Relaxed crystal structures

CdTiTeO6 (P312), relaxed in r2SCAN+rVV10:
{"group": "P312", "cell": {"a": 5.152, "c": 4.762}, "sites": [["Cd", "1a", 0, 0, 0], ["Ti", "1d", "1/3", "2/3", 0.5], ["Te", "1f", "2/3", "1/3", 0.5], ["O", "6l", 0.3724, 0.0056, 0.2784]]}

CdSnTeO6 (P312), relaxed in r2SCAN+rVV10:
{"group": "P312", "cell": {"a": 5.276, "c": 4.758}, "sites": [["Cd", "1a", 0, 0, 0], ["Sn", "1d", "1/3", "2/3", 0.5], ["Te", "1f", "2/3", "1/3", 0.5], ["O", "6l", 0.3734, 0.018, 0.2741]]}

CdTeO4 (I41md), relaxed in r2SCAN+rVV10:
{"group": "I4_1md", "cell": {"a": 6.768, "c": 6.661}, "sites": [["Te", "4a", 0, 0, 0], ["Cd", "4a", 0, 0, 0.5201], ["O", "8b", 0, 0.1882, 0.2328], ["O", "8b", 0, 0.1911, 0.8045]]}

CdSbAsO6 (P312), relaxed in r2SCAN+rVV10:
{"group": "P312", "cell": {"a": 5.052, "c": 4.814}, "sites": [["Cd", "1a", 0, 0, 0], ["Sb", "1d", "1/3", "2/3", 0.5], ["As", "1f", "2/3", "1/3", 0.5], ["O", "6l", 0.3807, 0.0205, 0.2823]]}
